Relaxed structures from a DFT study of these cases:
- the reaction [C2H3O2]H* + Ru(EtCp)2 → [C2H3O2]Ru(EtCp)* + EtCpH (Ru(EtCp)2 = bis(ethylcyclopentadienyl)ruthenium) at a full inhibitor layer of acetic acid (bound by AcOH + OH* → C2H3O2* + H2O; 3.9 per nm²), less one molecule per cell, on amorphous Ta2O5 with 4.7 OH per nm²
- bis(ethylcyclopentadienyl)ruthenium adsorbed on a full inhibitor layer of acetic acid (bound by AcOH + OH* → C2H3O2* + H2O; 3.9 per nm²), less one molecule per cell, on amorphous Ta2O5 with 4.7 OH per nm²
- the reaction O-H* + Ru(EtCp)2 → O-Ru(EtCp)* + EtCpH (Ru(EtCp)2 = bis(ethylcyclopentadienyl)ruthenium) at a full inhibitor layer of acetic acid (bound by AcOH + OH* → C2H3O2* + H2O; 3.9 per nm²), less one molecule per cell, on amorphous Ta2O5 with 4.7 OH per nm²
- the reaction [C2H3O2]H* + Ru(EtCp)2 → [C2H3O2]Ru(EtCp)* + EtCpH (Ru(EtCp)2 = bis(ethylcyclopentadienyl)ruthenium) at a full inhibitor layer of acetic acid (bound by AcOH + OH* → C2H3O2* + H2O; 3.9 per nm²) on amorphous Ta2O5 with 4.7 OH per nm²
- bis(ethylcyclopentadienyl)ruthenium adsorbed on a full inhibitor layer of acetic acid (bound by AcOH + OH* → C2H3O2* + H2O; 3.9 per nm²) on amorphous Ta2O5 with 4.7 OH per nm²

They can include metastable forms and reference structures, such as a clean host or a free molecule. Learned potentials proposed many of the starting structures, and made any amorphous part.

A slab (C17H30O71RuTa24), relaxed in r2SCAN+rVV10 with the first 49 atoms held:
143
Lattice="11.1278 0 0 -0.443 11.4116 0 0 0 30" pbc="T T F"
H 3.724 9.519 6
H 2.882 7.387 6.176
O 2.842 9.295 6.318
O 2.924 6.495 6.567
H 0.595 9.244 6.573
H 1.854 0.684 7.546
O 0.745 9.534 7.479
H 6.773 5.905 7.679
O 9.882 7.999 7.74
O 7.698 6.181 7.752
O 4.599 10.291 7.785
O 2.536 0.328 8.125
O 4.84 5.154 8.054
Ta 2.679 9.712 8.248
Ta 3.183 6.081 8.387
O 7.596 0.341 8.471
O 9.711 10.951 8.577
H 5.228 4.593 8.747
O 1.61 5.16 8.701
O 10.525 2.332 8.774
O 10.202 5.142 8.752
Ta 9.133 6.652 8.841
O 3.209 7.957 8.753
Ta 5.841 0.005 9.033
O 1.934 2.64 8.963
Ta 10.502 9.309 9.037
O 4.866 1.625 9.154
Ta 9.224 1.087 9.33
Ta 0.371 3.85 9.551
O 7.918 2.576 9.663
O 1.227 9.525 9.707
Ta 3.028 1.444 9.814
O 8.508 8.423 9.819
O 3.427 10.754 9.916
O -0.254 7.551 10.129
O 3.652 5.793 10.381
O 8.093 5.995 10.474
O 5.946 4.169 10.618
O 5.814 10.594 10.649
Ta 7.89 4.029 10.814
O 9.86 3.814 10.904
O 9.649 0.663 11.041
O 5.704 8.032 10.97
O 10.435 9.963 11.014
O 1.763 1.004 11.234
O 3.557 2.826 11.165
O 1.224 3.877 11.188
Ta 7.494 7.897 11.373
O 2.809 8.551 11.393
Ta 4.335 4.615 11.557
Ta 0.806 8.471 11.563
Ta 4.345 9.581 11.611
Ta 0.278 0.024 12.209
O 7.695 9.493 12.35
O 3.772 11.167 12.531
O -0.058 2.033 12.562
O 7.999 3.523 12.572
O 1.211 6.86 12.553
Ta 1.959 2.733 12.73
O 1.02 9.99 12.705
O 2.898 4.681 12.935
O 5.391 5.491 12.899
O 10.085 8.219 12.904
Ta 10.035 3.583 12.976
O 9.946 5.455 12.963
O 7.654 6.894 13.06
O 4.871 8.932 13.361
O 1.729 0.93 13.683
O 3.625 2.417 13.68
O 0.764 3.944 13.81
O 9.902 11.083 13.769
Ta 8.512 9.88 13.997
Ta 1.769 5.854 14.068
Ta 3.641 0.54 14.184
Ta 9.66 6.896 14.192
Ta 6.515 5.89 14.36
O 2.997 7.153 14.597
O 9.303 3.077 14.682
O 7.238 10.986 14.696
O 3.04 10.094 14.843
O 5.402 0.768 14.938
O 0.153 6.525 15.026
O 6.371 4.116 15.124
Ta 4.176 8.639 15.116
O 8.335 5.671 15.188
O 8.768 8.43 15.15
O 5.595 7.084 15.366
H 0.903 9.02 15.482
O 2.353 4.818 15.747
Ta 7.983 3.545 15.932
O 3.015 0.945 16.182
O 5.42 9.688 16.213
Ta 6.546 0.04 16.26
O 7.435 1.895 16.497
H 4.184 3.364 16.547
C 0.805 9.324 16.522
H 0.929 10.411 16.537
C 2.915 5.058 16.877
O 3.06 8.479 16.939
H -0.18 9.073 16.911
O 8.127 10.732 17.021
C 3.611 0.829 17.29
O 9.508 4.061 17.333
C 4.054 4.17 17.264
H 4.962 4.774 17.287
C 1.849 8.692 17.375
O 4.835 0.564 17.454
O 2.519 5.982 17.61
O 7.475 4.685 17.724
C 8.703 4.741 18.054
H 6.355 7.766 18.196
C 7.732 10.803 18.217
H 1.915 1.613 18.335
H 3.899 3.792 18.276
O 6.559 11.264 18.401
C 2.779 0.98 18.528
O 1.638 8.365 18.558
H 9.915 6.293 18.784
Ru 3.616 7.39 18.806
H 1.978 11.393 18.805
C 5.691 7.638 19.042
H 9.531 9.989 19.029
C 9.195 5.571 19.178
H 5.665 5.421 19.296
H 3.38 1.356 19.352
C 8.566 10.36 19.367
H 5.058 9.747 19.523
C 5.302 6.386 19.611
H 8.372 6.079 19.675
C 4.986 8.69 19.734
H 9.741 4.94 19.88
H 8.028 9.58 19.91
H 8.702 11.196 20.054
C 4.331 6.646 20.639
C 4.134 8.073 20.709
H 2.813 9.674 21.125
H 3.845 5.911 21.264
C 3.2 8.784 21.63
H 2.34 8.141 21.833
H 4.725 9.849 22.75
C 3.884 9.181 22.94
H 4.268 8.301 23.46
H 3.187 9.691 23.607

A slab (C22H38O70RuTa24), relaxed in r2SCAN+rVV10 with the first 49 atoms held:
155
Lattice="11.1278 0 0 -0.443 11.4116 0 0 0 30" pbc="T T F"
H 3.724 9.519 6
H 2.882 7.387 6.176
O 2.842 9.295 6.318
O 2.924 6.495 6.567
H 0.595 9.244 6.573
H 1.854 0.684 7.546
O 0.745 9.534 7.479
H 6.773 5.905 7.679
O 9.882 7.999 7.74
O 7.698 6.181 7.752
O 4.599 10.291 7.785
O 2.536 0.328 8.125
O 4.84 5.154 8.054
Ta 2.679 9.712 8.248
Ta 3.183 6.081 8.387
O 7.596 0.341 8.471
O 9.711 10.951 8.577
H 5.228 4.593 8.747
O 1.61 5.16 8.701
O 10.525 2.332 8.774
O 10.202 5.142 8.752
Ta 9.133 6.652 8.841
O 3.209 7.957 8.753
Ta 5.841 0.005 9.033
O 1.934 2.64 8.963
Ta 10.502 9.309 9.037
O 4.866 1.625 9.154
Ta 9.224 1.087 9.33
Ta 0.371 3.85 9.551
O 7.918 2.576 9.663
O 1.227 9.525 9.707
Ta 3.028 1.444 9.814
O 8.508 8.423 9.819
O 3.427 10.754 9.916
O -0.254 7.551 10.129
O 3.652 5.793 10.381
O 8.093 5.995 10.474
O 5.946 4.169 10.618
O 5.814 10.594 10.649
Ta 7.89 4.029 10.814
O 9.86 3.814 10.904
O 9.649 0.663 11.041
O 5.704 8.032 10.97
O 10.435 9.963 11.014
O 1.763 1.004 11.234
O 3.557 2.826 11.165
O 1.224 3.877 11.188
Ta 7.494 7.897 11.373
O 2.809 8.551 11.393
Ta 4.326 4.611 11.559
Ta 0.793 8.422 11.562
Ta 4.37 9.522 11.578
Ta -0.2 11.409 12.213
O 1.262 6.778 12.469
O 7.703 9.409 12.455
O 3.782 11.178 12.497
O -0.053 2.024 12.556
O 7.982 3.488 12.565
Ta 1.934 2.728 12.719
O 10.216 8.064 12.722
O 0.997 9.979 12.721
O 5.369 5.508 12.899
Ta 10.005 3.564 12.986
O 2.905 4.621 12.961
O 9.922 5.408 12.998
O 7.678 6.817 13.005
O 4.867 9.003 13.356
O 3.57 2.304 13.652
O 9.719 11.102 13.685
O 1.639 0.888 13.762
O 0.751 3.925 13.825
Ta 3.519 0.399 14.068
Ta 1.727 5.83 14.068
Ta 9.631 6.984 14.092
Ta 8.207 10.163 14.165
Ta 6.499 5.92 14.346
O 6.696 11.305 14.271
O 2.993 7.2 14.435
O 9.283 3.092 14.703
O 0.126 6.616 14.942
O 8.639 8.475 14.925
O 2.929 10.062 14.978
Ta 4.095 8.58 15.076
O 6.306 4.21 15.208
O 8.325 5.664 15.187
O 4.946 0.813 15.283
O 5.64 7.203 15.288
O 2.259 5.062 15.796
H 0.159 10.937 15.763
Ta 7.997 3.709 15.932
Ta 6.563 0.264 16.112
O 8.091 10.805 16.105
O 5.43 9.765 16.201
H 1.788 2.422 16.263
O 7.388 2.003 16.431
H 3.468 2.915 16.494
C 0.274 11.218 16.798
C 2.463 2.989 16.913
C 1.998 4.415 16.927
H 8.586 10.477 16.882
O 3.57 7.995 16.974
H 5.496 9.301 17.132
H 10.016 1.035 17.194
H 8.749 8.236 17.152
O 9.597 4.011 17.303
H 2.244 10.316 17.355
H 0.138 7.306 17.534
C 10.929 0.595 17.564
C 1.381 10.896 17.64
O 5.171 0.674 17.839
O 7.596 4.628 17.839
H 2.424 2.556 17.909
O 1.44 4.946 17.864
C 9.34 8.349 18.048
C 4.156 7.946 18.128
C 8.832 4.568 18.162
C 10.665 7.852 18.248
O 6.673 11.212 18.16
O 5.195 8.582 18.38
Ru 10.705 10.021 18.494
C 6.011 0.209 18.656
C 1.581 0.066 18.919
C 0.329 0.758 18.882
H 2.551 6.72 18.852
H 8.883 1.899 19.137
C 3.537 7.058 19.157
H 4.183 6.183 19.267
C 8.918 8.987 19.257
C 9.346 5.087 19.446
H 10.431 5.141 19.413
H 7.956 9.454 19.411
H 8.911 6.067 19.644
C -0.081 8.177 19.587
H 2.239 0.008 19.774
H 0.05 2.623 19.839
C 9.343 1.502 20.045
C 10.865 1.58 19.981
H 0.867 7.933 20.041
C 5.745 0.092 20.112
H 9.026 0.461 20.124
H 3.519 7.569 20.12
H 9.025 4.406 20.238
C 9.97 8.883 20.219
H 5.131 10.445 20.326
H 4.869 0.672 20.391
H 6.621 0.408 20.678
H 0.165 1.255 20.934
H 8.954 2.059 20.9
C 9.901 9.337 21.644
H 9.251 10.215 21.701
H 0.643 10.42 21.686
H 9.407 8.556 22.237
H 0.767 8.77 22.295
C 0.127 9.654 22.266
H 0.012 10.012 23.29

A slab (C22H38O70RuTa24), relaxed in r2SCAN+rVV10 with the first 49 atoms held:
155
Lattice="11.1278 0 0 -0.443 11.4116 0 0 0 30" pbc="T T F"
H 3.724 9.519 6
H 2.882 7.387 6.176
O 2.842 9.295 6.318
O 2.924 6.495 6.567
H 0.595 9.244 6.573
H 1.854 0.684 7.546
O 0.745 9.534 7.479
H 6.773 5.905 7.679
O 9.882 7.999 7.74
O 7.698 6.181 7.752
O 4.599 10.291 7.785
O 2.536 0.328 8.125
O 4.84 5.154 8.054
Ta 2.679 9.712 8.248
Ta 3.183 6.081 8.387
O 7.596 0.341 8.471
O 9.711 10.951 8.577
H 5.228 4.593 8.747
O 1.61 5.16 8.701
O 10.525 2.332 8.774
O 10.202 5.142 8.752
Ta 9.133 6.652 8.841
O 3.209 7.957 8.753
Ta 5.841 0.005 9.033
O 1.934 2.64 8.963
Ta 10.502 9.309 9.037
O 4.866 1.625 9.154
Ta 9.224 1.087 9.33
Ta 0.371 3.85 9.551
O 7.918 2.576 9.663
O 1.227 9.525 9.707
Ta 3.028 1.444 9.814
O 8.508 8.423 9.819
O 3.427 10.754 9.916
O -0.254 7.551 10.129
O 3.652 5.793 10.381
O 8.093 5.995 10.474
O 5.946 4.169 10.618
O 5.814 10.594 10.649
Ta 7.89 4.029 10.814
O 9.86 3.814 10.904
O 9.649 0.663 11.041
O 5.704 8.032 10.97
O 10.435 9.963 11.014
O 1.763 1.004 11.234
O 3.557 2.826 11.165
O 1.224 3.877 11.188
Ta 7.494 7.897 11.373
O 2.809 8.551 11.393
Ta 4.324 4.611 11.557
Ta 0.793 8.423 11.566
Ta 4.362 9.531 11.594
Ta 0.247 -0.001 12.212
O 7.694 9.416 12.45
O -0.052 2.028 12.549
O 1.291 6.794 12.504
O 7.989 3.508 12.571
O 3.746 11.144 12.565
Ta 1.942 2.712 12.723
O 10.221 8.064 12.723
O 0.998 9.973 12.718
O 5.373 5.515 12.883
Ta 10.016 3.572 12.976
O 2.915 4.612 12.97
O 9.949 5.416 13
O 7.689 6.824 13.001
O 4.878 8.965 13.359
O 1.622 0.869 13.732
O 3.559 2.284 13.685
O 9.734 11.095 13.688
O 0.761 3.92 13.823
Ta 3.475 0.382 14.141
Ta 1.72 5.806 14.08
Ta 9.641 6.99 14.105
Ta 8.219 10.167 14.141
Ta 6.523 5.9 14.32
O 6.774 11.396 14.258
O 2.99 7.168 14.523
O 9.303 3.082 14.698
O 8.659 8.485 14.939
O 0.134 6.627 14.957
O 2.961 10.014 14.994
O 6.353 4.161 15.14
Ta 4.129 8.546 15.086
O 8.335 5.667 15.161
O 4.975 0.784 15.302
O 5.659 7.149 15.3
O 2.254 4.996 15.8
Ta 8.018 3.693 15.919
Ta 6.601 0.266 16.101
O 5.528 9.744 16.13
O 8.112 10.776 16.097
H 0.72 3.059 16.394
O 7.431 1.998 16.466
H 10.591 9.396 16.451
C 0.968 2.041 16.649
H 4.324 3.866 16.729
H 10.094 1.062 16.778
C 2.284 1.506 16.82
H 3.214 2.048 16.77
H 8.404 10.253 16.85
C 0.038 0.985 16.862
H 5.724 9.212 17
C 2.547 5.026 17.092
O 3.697 8.053 17.051
C 2.152 0.114 17.161
O 9.614 4.25 17.213
H 4.605 5.528 17.185
C 0.314 11.199 17.18
C 3.974 4.658 17.39
C -0.281 9.847 17.418
H 2.526 10.856 17.366
H 1.544 8.708 17.626
O 7.576 4.727 17.762
O 5.269 0.612 17.889
O 1.732 5.327 17.939
C 8.825 4.901 17.975
H 9.909 9.973 17.976
O 6.779 11.149 18.136
C 4.352 8.064 18.172
C 0.626 8.896 18.179
H 0.153 7.926 18.331
O 5.524 8.465 18.259
H 4.091 4.374 18.433
H 9.084 6.866 18.601
C 6.13 0.117 18.67
Ru 1.185 1.306 18.694
H 8.925 2.199 18.763
C 9.327 5.867 18.975
H 10.405 5.773 19.084
H 2.929 6.787 19.147
H 0.884 9.319 19.153
C 3.609 7.604 19.385
H 2.997 8.44 19.734
C 8.714 2.266 19.83
H 0.096 3.705 19.905
H 8.801 5.746 19.921
H 7.651 2.077 19.982
H 2.731 3.335 20.094
C 5.441 11.359 20.126
C 0.572 2.777 20.177
H 8.911 3.287 20.162
H 4.312 7.333 20.169
H 9.362 0.259 20.26
C 1.982 2.579 20.268
H 4.707 10.561 20.254
H 5.462 0.863 20.539
C 11.046 1.533 20.467
C 2.212 1.213 20.614
C 9.576 1.278 20.598
H 6.358 11.085 20.641
C 0.943 0.572 20.735
H 3.172 0.747 20.763
H 0.328 10.953 21.008
H 9.313 1.314 21.664

A slab (C8H20O70Ta24), relaxed in r2SCAN+rVV10 with the first 49 atoms held:
122
Lattice="11.1278 0 0 -0.443 11.4116 0 0 0 27.5" pbc="T T F"
H 3.724 9.519 6
H 2.882 7.387 6.176
O 2.842 9.295 6.318
O 2.924 6.495 6.567
H 0.595 9.244 6.573
H 1.854 0.684 7.546
O 0.745 9.534 7.479
H 6.773 5.905 7.679
O 9.882 7.999 7.74
O 7.698 6.181 7.752
O 4.599 10.291 7.785
O 2.536 0.328 8.125
O 4.84 5.154 8.054
Ta 2.679 9.712 8.248
Ta 3.183 6.081 8.387
O 7.596 0.341 8.471
O 9.711 10.951 8.577
H 5.228 4.593 8.747
O 1.61 5.16 8.701
O 10.525 2.332 8.774
O 10.202 5.142 8.752
Ta 9.133 6.652 8.841
O 3.209 7.957 8.753
Ta 5.841 0.005 9.033
O 1.934 2.64 8.963
Ta 10.502 9.309 9.037
O 4.866 1.625 9.154
Ta 9.224 1.087 9.33
Ta 0.371 3.85 9.551
O 7.918 2.576 9.663
O 1.227 9.525 9.707
Ta 3.028 1.444 9.814
O 8.508 8.423 9.819
O 3.427 10.754 9.916
O -0.254 7.551 10.129
O 3.652 5.793 10.381
O 8.093 5.995 10.474
O 5.946 4.169 10.618
O 5.814 10.594 10.649
Ta 7.89 4.029 10.814
O 9.86 3.814 10.904
O 9.649 0.663 11.041
O 5.704 8.032 10.97
O 10.435 9.963 11.014
O 1.763 1.004 11.234
O 3.557 2.826 11.165
O 1.224 3.877 11.188
Ta 7.494 7.897 11.373
O 2.809 8.551 11.393
Ta 4.329 4.612 11.561
Ta 0.783 8.417 11.572
Ta 4.362 9.524 11.553
Ta 0.24 -0.001 12.214
O -0.051 2.024 12.544
O 1.282 6.789 12.493
O 7.702 9.407 12.463
O 3.779 11.157 12.497
O 7.975 3.5 12.563
Ta 1.93 2.73 12.721
O 10.222 8.058 12.735
O 1.007 9.986 12.71
O 5.376 5.505 12.9
Ta 10.009 3.566 12.983
O 2.91 4.618 12.974
O 9.923 5.41 12.994
O 7.674 6.826 13.01
O 4.877 8.993 13.344
O 3.567 2.284 13.645
O 9.726 11.097 13.691
O 1.623 0.887 13.771
O 0.748 3.924 13.821
Ta 3.495 0.38 14.062
Ta 1.758 5.845 14.091
Ta 9.634 6.969 14.112
Ta 8.219 10.155 14.164
O 6.74 11.336 14.278
Ta 6.514 5.905 14.352
O 3.02 7.189 14.497
O 9.266 3.04 14.671
O 0.136 6.602 14.949
O 8.667 8.475 14.953
O 2.92 10.043 14.979
Ta 4.158 8.619 15.056
O 6.317 4.175 15.182
O 8.328 5.651 15.175
O 4.913 0.782 15.293
O 5.642 7.172 15.316
O 2.238 5.009 15.819
Ta 7.978 3.616 15.916
Ta 6.512 0.166 16.111
H 1.321 2.513 16.092
O 8.074 10.744 16.137
O 5.399 9.747 16.167
O 7.371 1.947 16.436
H 3.04 2.622 16.495
C 2.034 2.881 16.836
C 1.904 4.374 16.93
H 8.352 10.207 16.885
O 3.499 7.975 17.026
O 9.679 3.992 17.179
H 5.489 8.981 17.502
H 1.83 2.419 17.799
O 7.699 4.583 17.812
O 5.178 0.669 17.872
O 1.543 4.958 17.934
C 8.961 4.595 18.036
C 4.079 7.903 18.125
O 6.659 11.153 18.185
O 5.235 8.456 18.345
C 6.023 0.208 18.683
H 2.627 6.586 18.926
H 9.344 6.365 19.083
H 10.623 5.129 19.227
C 9.55 5.298 19.197
C 3.465 7.187 19.27
H 4.218 6.567 19.755
H 3.132 7.927 20.001
H 9.057 4.97 20.113
C 5.795 0.172 20.153
H 4.866 0.672 20.411
H 5.32 10.54 20.47
H 6.637 0.64 20.664

A slab (C22H38O70RuTa24), relaxed in r2SCAN+rVV10 with the first 49 atoms held:
155
Lattice="11.1278 0 0 -0.443 11.4116 0 0 0 30" pbc="T T F"
H 3.724 9.519 6
H 2.882 7.387 6.176
O 2.842 9.295 6.318
O 2.924 6.495 6.567
H 0.595 9.244 6.573
H 1.854 0.684 7.546
O 0.745 9.534 7.479
H 6.773 5.905 7.679
O 9.882 7.999 7.74
O 7.698 6.181 7.752
O 4.599 10.291 7.785
O 2.536 0.328 8.125
O 4.84 5.154 8.054
Ta 2.679 9.712 8.248
Ta 3.183 6.081 8.387
O 7.596 0.341 8.471
O 9.711 10.951 8.577
H 5.228 4.593 8.747
O 1.61 5.16 8.701
O 10.525 2.332 8.774
O 10.202 5.142 8.752
Ta 9.133 6.652 8.841
O 3.209 7.957 8.753
Ta 5.841 0.005 9.033
O 1.934 2.64 8.963
Ta 10.502 9.309 9.037
O 4.866 1.625 9.154
Ta 9.224 1.087 9.33
Ta 0.371 3.85 9.551
O 7.918 2.576 9.663
O 1.227 9.525 9.707
Ta 3.028 1.444 9.814
O 8.508 8.423 9.819
O 3.427 10.754 9.916
O -0.254 7.551 10.129
O 3.652 5.793 10.381
O 8.093 5.995 10.474
O 5.946 4.169 10.618
O 5.814 10.594 10.649
Ta 7.89 4.029 10.814
O 9.86 3.814 10.904
O 9.649 0.663 11.041
O 5.704 8.032 10.97
O 10.435 9.963 11.014
O 1.763 1.004 11.234
O 3.557 2.826 11.165
O 1.224 3.877 11.188
Ta 7.494 7.897 11.373
O 2.809 8.551 11.393
Ta 4.324 4.612 11.555
Ta 0.798 8.429 11.554
Ta 4.375 9.517 11.578
Ta -0.206 11.404 12.221
O 1.274 6.777 12.464
O 7.692 9.371 12.483
O 3.796 11.171 12.499
O -0.051 2.018 12.558
O 7.99 3.467 12.563
Ta 1.938 2.715 12.721
O 10.229 8.055 12.709
O 0.991 9.974 12.726
O 5.341 5.547 12.887
Ta 10.007 3.554 12.978
O 2.904 4.615 12.955
O 9.922 5.396 12.971
O 7.676 6.779 12.992
O 4.839 8.983 13.371
O 3.566 2.307 13.67
O 9.692 11.111 13.669
O 1.645 0.884 13.766
O 0.751 3.92 13.822
Ta 1.721 5.821 14.049
Ta 3.546 0.395 14.077
Ta 9.626 6.969 14.056
Ta 8.2 10.167 14.232
O 6.632 11.238 14.239
Ta 6.481 5.93 14.331
O 2.963 7.209 14.466
O 9.301 3.12 14.724
O 0.117 6.589 14.93
O 8.626 8.421 14.888
O 2.912 10.067 14.995
O 6.292 4.181 15.116
Ta 4.077 8.583 15.088
O 8.299 5.659 15.196
O 4.978 0.787 15.264
O 5.615 7.187 15.315
H -0.356 11.14 15.598
O 2.311 5.024 15.759
Ta 7.958 3.712 15.897
Ta 6.622 0.219 16.103
O 8.074 10.712 16.121
O 5.385 9.751 16.273
O 7.387 1.991 16.378
H 3.497 2.907 16.505
H 0.281 2.02 16.656
C -0.354 11.28 16.669
H 7.803 7.491 16.934
C 2.263 4.603 17.004
O 3.426 8.025 16.99
H 10.51 7.165 17.154
H 5.287 9.407 17.236
C 10.976 1.229 17.286
C 3.336 3.6 17.331
H 1.034 9.68 17.253
H 9.918 1.495 17.388
H 4.281 4.136 17.462
O 9.311 4.08 17.485
C 0.428 10.529 17.549
Ru 9.407 9.783 17.554
C 8.43 7.884 17.718
O 5.199 0.7 17.794
O 7.244 4.664 17.766
O 1.444 5.01 17.808
C 9.869 7.745 17.806
H 3.1 3.061 18.246
C 8.421 4.619 18.237
C 3.782 8.197 18.215
O 6.729 11.357 18.226
O 4.78 8.863 18.55
C 0.552 1.145 18.616
C 6.048 0.364 18.66
C 0.689 11.346 18.74
H 2.095 7.006 18.825
C 7.996 8.696 18.787
C 10.288 8.445 18.982
H 6.985 9.027 18.959
H 0.595 3.207 19.119
C 2.931 7.545 19.263
H 0.173 8.527 19.342
C 9.151 9.104 19.549
C 0.506 2.24 19.624
C 8.762 5.134 19.584
H 1.272 11.015 19.593
H 9.84 5.238 19.683
H 8.258 6.084 19.749
H 9.464 2.219 19.793
H 3.551 6.846 19.827
H 2.593 8.307 19.969
C 5.767 0.412 20.121
H 4.858 0.975 20.319
H 1.36 2.148 20.302
H 8.394 4.423 20.326
C 10.34 2.203 20.447
H 5.198 10.794 20.465
H 8.419 10.766 20.622
H 6.615 0.844 20.653
C 9.112 9.935 20.782
H 10.289 1.293 21.045
H 10.098 10.369 20.96
H 10.282 3.057 21.124
H 7.672 8.688 21.828
C 8.667 9.108 21.992
H 9.354 8.279 22.171
H 8.633 9.722 22.893

A slab (C15H28O70RuTa24), relaxed in r2SCAN+rVV10 with the first 49 atoms held:
138
Lattice="11.1278 0 0 -0.443 11.4116 0 0 0 30" pbc="T T F"
H 3.724 9.519 6
H 2.882 7.387 6.176
O 2.842 9.295 6.318
O 2.924 6.495 6.567
H 0.595 9.244 6.573
H 1.854 0.684 7.546
O 0.745 9.534 7.479
H 6.773 5.905 7.679
O 9.882 7.999 7.74
O 7.698 6.181 7.752
O 4.599 10.291 7.785
O 2.536 0.328 8.125
O 4.84 5.154 8.054
Ta 2.679 9.712 8.248
Ta 3.183 6.081 8.387
O 7.596 0.341 8.471
O 9.711 10.951 8.577
H 5.228 4.593 8.747
O 1.61 5.16 8.701
O 10.525 2.332 8.774
O 10.202 5.142 8.752
Ta 9.133 6.652 8.841
O 3.209 7.957 8.753
Ta 5.841 0.005 9.033
O 1.934 2.64 8.963
Ta 10.502 9.309 9.037
O 4.866 1.625 9.154
Ta 9.224 1.087 9.33
Ta 0.371 3.85 9.551
O 7.918 2.576 9.663
O 1.227 9.525 9.707
Ta 3.028 1.444 9.814
O 8.508 8.423 9.819
O 3.427 10.754 9.916
O -0.254 7.551 10.129
O 3.652 5.793 10.381
O 8.093 5.995 10.474
O 5.946 4.169 10.618
O 5.814 10.594 10.649
Ta 7.89 4.029 10.814
O 9.86 3.814 10.904
O 9.649 0.663 11.041
O 5.704 8.032 10.97
O 10.435 9.963 11.014
O 1.763 1.004 11.234
O 3.557 2.826 11.165
O 1.224 3.877 11.188
Ta 7.494 7.897 11.373
O 2.809 8.551 11.393
Ta 4.325 4.61 11.559
Ta 0.797 8.424 11.559
Ta 4.374 9.514 11.578
Ta -0.205 11.405 12.215
O -0.047 2.019 12.548
O 1.281 6.783 12.483
O 7.689 9.377 12.48
O 3.785 11.168 12.503
O 7.98 3.488 12.562
Ta 1.939 2.72 12.718
O 10.23 8.058 12.714
O 1.006 9.981 12.713
O 5.366 5.502 12.908
Ta 10.009 3.557 12.969
O 2.904 4.613 12.961
O 9.936 5.4 12.991
O 7.683 6.792 13.004
O 4.838 8.978 13.364
O 3.568 2.289 13.655
O 9.727 11.094 13.687
O 1.631 0.88 13.766
O 0.75 3.916 13.82
Ta 3.496 0.379 14.065
Ta 1.704 5.807 14.067
Ta 9.628 6.981 14.077
Ta 8.221 10.172 14.213
O 6.646 11.31 14.176
Ta 6.502 5.917 14.347
O 2.964 7.183 14.492
O 9.272 3.058 14.672
O 0.12 6.618 14.942
O 8.651 8.454 14.92
O 2.916 10.058 14.992
Ta 4.076 8.565 15.085
O 6.319 4.213 15.216
O 8.339 5.646 15.193
O 4.901 0.805 15.322
O 5.622 7.181 15.302
O 2.254 5.004 15.781
Ta 8.024 3.697 15.913
Ta 6.586 0.263 15.993
O 8.07 10.787 16.058
O 5.443 9.764 16.18
O 7.356 2.004 16.39
H 3.976 3.385 16.724
H -0.256 8.709 16.784
O 3.529 8.074 17.007
C 2.446 4.86 17.078
H 5.519 9.314 17.096
O 9.709 3.853 17.224
H 4.552 4.939 17.291
C 3.755 4.2 17.415
H 8.712 7.298 17.613
C 10.321 8.86 17.7
O 7.784 4.606 17.863
O 1.646 5.238 17.912
Ru 8.606 10.076 17.915
O 5.266 0.574 17.981
C 9.03 4.447 18.121
O 6.827 11.228 18.068
C 9.196 8.1 18.155
C 3.986 8.234 18.208
H 3.751 3.849 18.444
O 5.121 8.683 18.441
H 0.161 10.675 18.571
C 6.179 0.137 18.697
C 10.549 9.893 18.663
H 10.585 5.448 19.104
H 2.702 6.828 19.156
H 2.154 8.483 19.228
C 3.045 7.854 19.305
C 9.669 4.915 19.369
C 8.778 8.63 19.43
C 9.61 9.746 19.753
H 9.407 1.027 19.938
H 9.975 4.037 19.945
H 8.993 5.532 19.954
H 7.932 8.283 20.007
C 5.668 11.375 20.169
H 0 0.9 20.282
H 3.512 7.98 20.278
H 5.82 10.317 20.388
H 5.149 0.296 20.549
H 6.921 0.525 20.639
C 10.135 0.688 20.681
C 9.51 10.611 20.969
H 8.536 10.438 21.435
H 10.008 1.277 21.591
H 10.26 10.288 21.702
